Relaxed structures: F-43m AlSb(110) on R-3m Sr3V2O8(01-12)

3 cells of AlSb(110) on 2 of Sr3V2O8(01-12), with [1-1-2] along [01-1-1]; the film is strained by +4.5% and −1.4% in the plane and −0.6% along its normal. The learned potential PET-MAD placed the film on the substrate, for up to three pairs of terminations. DFT then relaxed up to 6 Å on each side of the interface, with the rest of the substrate held and the rest of the film rigid, and the same atoms of each slab alone.

The interface (33 Al, 80 O, 33 Sb, 30 Sr and 20 V atoms), relaxed in r2SCAN+rVV10:
196
Lattice="0 7.4446 0 -11.1574 0 0 0 0 60.48" pbc="T T F"
O -8.798 3.59 7.512
O -3.219 3.59 7.512
Sr -11.07 2.87 8.158
Sr -5.492 2.87 8.158
O -8.986 6.241 8.281
O -3.407 6.241 8.281
V -8.486 4.713 8.737
V -2.908 4.713 8.737
O -6.812 4.606 9.286
O -1.233 4.606 9.286
O -6.856 1.287 9.551
O -1.277 1.287 9.551
O -9.762 1.446 9.671
O -4.183 1.446 9.671
Sr -10.905 6.611 9.863
Sr -5.327 6.611 9.863
O -9.599 4.33 10.028
O -4.02 4.33 10.028
V -8.289 1.159 10.485
V -2.71 1.159 10.485
O -8.42 7.092 11.264
O -2.842 7.092 11.264
Sr -11.125 2.867 11.508
Sr -5.547 2.867 11.508
O -8.168 2.358 11.708
O -2.589 2.358 11.708
O -5.645 5.378 12.049
O -0.067 5.378 12.049
Sr -8.352 4.876 12.295
Sr -2.774 4.876 12.295
O -11.12 0.682 12.523
O -5.542 0.682 12.523
V -5.579 6.603 13.249
V 0 6.603 13.249
O -9.762 3.368 13.907
O -6.974 3.368 13.907
O -4.183 3.368 13.907
O -1.395 3.368 13.907
Sr -8.368 1.174 14.068
Sr -2.789 1.174 14.068
O -9.762 6.424 14.228
O -6.974 6.424 14.228
O -4.183 6.424 14.228
O -1.395 6.424 14.228
V -5.579 3.189 14.887
V 0 3.189 14.887
O -5.579 1.658 15.622
O 0 1.658 15.622
Sr -8.368 4.953 15.827
Sr -2.789 4.953 15.827
O -5.579 4.414 16.086
O 0 4.414 16.086
O -8.368 0.024 16.405
O -2.789 0.024 16.405
Sr -5.579 6.93 16.664
Sr 0 6.93 16.664
O -8.368 2.78 16.869
O -2.789 2.78 16.869
V -8.368 1.248 17.604
V -2.789 1.248 17.604
O -9.764 5.458 18.263
O -6.973 5.458 18.263
O -4.185 5.458 18.263
O -1.394 5.458 18.263
Sr -5.579 3.264 18.423
Sr 0 3.264 18.423
O -9.764 1.07 18.584
O -6.973 1.07 18.584
O -4.185 1.07 18.584
O -1.394 1.07 18.584
V -8.368 5.28 19.242
V -2.789 5.28 19.242
O -8.368 3.748 19.977
O -2.789 3.748 19.977
Sr -5.579 7.043 20.183
Sr 0 7.043 20.183
O -8.368 6.504 20.442
O -2.789 6.504 20.442
O -5.579 2.114 20.76
O 0 2.114 20.76
Sr -8.368 1.576 21.02
Sr -2.789 1.576 21.02
O -5.579 4.87 21.225
O 0 4.87 21.225
V -5.579 3.339 21.96
V 0 3.339 21.96
O -9.762 0.104 22.619
O -6.974 0.104 22.619
O -4.183 0.104 22.619
O -1.395 0.104 22.619
Sr -8.368 5.354 22.779
Sr -2.789 5.354 22.779
O -9.762 3.16 22.94
O -6.974 3.16 22.94
O -4.183 3.16 22.94
O -1.395 3.16 22.94
V -5.579 7.37 23.598
V 0 7.37 23.598
O -5.604 5.812 24.234
O -11.051 5.857 24.362
Sr -8.41 1.641 24.458
Sr -2.748 1.615 24.584
O -11.121 1.177 24.745
O -5.649 1.122 24.859
O -8.191 4.176 25.123
O -2.718 6.725 25.123
Sr -5.616 3.662 25.293
O -2.856 4.029 25.342
Sr -0.014 3.677 25.471
O -8.359 6.894 25.662
V -2.753 5.483 26.263
V -8.276 5.334 26.377
O -9.565 2.162 26.691
O -1.371 1.69 26.939
Sr -10.745 7.363 26.912
O -1.262 5.449 27.132
Sr -5.932 0.106 27.165
O -4.157 5.637 27.222
O -4.134 1.868 27.273
O -9.726 5.062 27.253
O -6.833 5.234 27.281
O -6.935 2.493 27.416
V -8.505 2.086 28.012
V -2.612 1.814 28.096
O -8.397 0.473 28.332
Sr -5.063 3.849 28.605
O -2.464 3.319 28.785
Sr -0.238 4.404 29.127
O -2.544 0.625 29.384
O -9.421 2.874 29.397
Sb -10.606 7.263 30.892
Al -2.144 0.079 31.02
Al -9.316 2.182 31.042
Sb -6.619 2.265 31.115
Sb -3.231 5.085 31.223
Al -5.693 4.598 31.961
Sb -10.544 3.618 33.08
Sb -3.067 1.273 33.242
Al -2.14 3.759 33.25
Al -9.756 6.174 33.164
Al -5.75 1.218 33.365
Sb -7.014 6.294 33.387
Al -2.133 0.014 35.407
Al -9.617 2.467 35.36
Sb -6.863 2.472 35.438
Al -5.86 4.951 35.444
Sb -3.105 4.967 35.429
Sb -10.576 7.404 35.399
Al -5.861 1.235 37.577
Sb -3.123 1.229 37.578
Sb -10.561 3.71 37.578
Al -2.142 3.717 37.577
Al -9.58 6.198 37.577
Sb -6.842 6.192 37.578
Al -9.58 2.476 39.743
Sb -6.842 2.469 39.744
Al -5.861 4.958 39.743
Sb -3.123 4.951 39.744
Sb -10.561 7.432 39.744
Al -2.142 7.439 39.743
Al -5.861 1.235 41.909
Sb -3.123 1.229 41.91
Sb -10.561 3.71 41.91
Al -2.142 3.717 41.909
Al -9.58 6.198 41.909
Sb -6.842 6.192 41.91
Al -9.58 2.476 44.075
Sb -6.842 2.469 44.076
Al -5.861 4.958 44.075
Sb -3.123 4.951 44.076
Sb -10.561 7.432 44.076
Al -2.142 7.439 44.075
Al -5.861 1.235 46.242
Sb -3.123 1.229 46.242
Sb -10.561 3.71 46.242
Al -2.142 3.717 46.242
Al -9.58 6.198 46.242
Sb -6.842 6.192 46.242
Al -9.567 2.469 48.393
Sb -6.821 2.453 48.425
Sb -3.102 4.935 48.425
Al -5.848 4.95 48.393
Sb -10.54 7.416 48.425
Al -2.129 7.432 48.393
Sb -3.133 1.248 50.548
Sb -10.571 3.729 50.548
Sb -6.852 6.211 50.548
Al -5.87 1.255 50.656
Al -2.151 3.736 50.656
Al -9.589 6.218 50.656
Al -9.33 2.067 52.181
Al -5.611 4.549 52.181
Al -1.892 7.03 52.181
Sb -6.772 2.294 52.956
Sb -3.053 4.775 52.956
Sb -10.492 7.257 52.956

The strained slab of F-43m AlSb(110) alone (33 Al and 33 Sb atoms), relaxed in r2SCAN+rVV10:
66
Lattice="0 7.4446 0 -11.1574 0 0 0 0 35.84" pbc="T T F"
Sb -6.756 2.222 6.869
Sb -3.037 4.703 6.869
Sb -10.475 7.185 6.869
Al -9.324 2.006 7.634
Al -5.605 4.488 7.634
Al -1.886 6.969 7.634
Al -5.878 1.179 9.181
Al -2.159 3.661 9.18
Al -9.597 6.142 9.18
Sb -3.14 1.17 9.28
Sb -10.578 3.652 9.28
Sb -6.859 6.133 9.28
Al -9.569 2.392 11.437
Sb -6.824 2.375 11.402
Al -5.849 4.874 11.437
Sb -3.105 4.856 11.402
Sb -10.543 7.338 11.402
Al -2.131 7.355 11.437
Sb -3.121 1.148 13.585
Al -5.859 1.155 13.584
Sb -10.559 3.629 13.585
Al -2.14 3.636 13.584
Al -9.579 6.118 13.584
Sb -6.84 6.111 13.585
Al -9.579 2.395 15.751
Sb -6.84 2.388 15.751
Al -5.859 4.877 15.751
Sb -3.121 4.87 15.751
Sb -10.559 7.351 15.751
Al -2.14 7.358 15.751
Sb -3.121 1.148 17.917
Al -5.859 1.155 17.917
Sb -10.559 3.629 17.917
Al -2.14 3.636 17.917
Al -9.579 6.118 17.917
Sb -6.84 6.111 17.917
Al -9.579 2.395 20.083
Sb -6.84 2.388 20.084
Al -5.859 4.877 20.083
Sb -3.121 4.87 20.084
Sb -10.559 7.351 20.084
Al -2.14 7.358 20.083
Sb -3.121 1.148 22.25
Al -5.859 1.155 22.249
Sb -10.559 3.629 22.25
Al -2.14 3.636 22.249
Al -9.579 6.118 22.249
Sb -6.84 6.111 22.25
Al -9.565 2.388 24.401
Sb -6.819 2.372 24.432
Al -5.846 4.869 24.401
Sb -3.1 4.854 24.432
Sb -10.538 7.335 24.432
Al -2.127 7.351 24.401
Sb -3.131 1.167 26.555
Sb -10.569 3.648 26.555
Sb -6.85 6.13 26.555
Al -5.868 1.174 26.663
Al -2.149 3.655 26.663
Al -9.588 6.137 26.663
Al -9.329 1.986 28.189
Al -5.609 4.468 28.189
Al -1.89 6.949 28.189
Sb -6.771 2.213 28.963
Sb -3.051 4.694 28.963
Sb -10.49 7.176 28.963
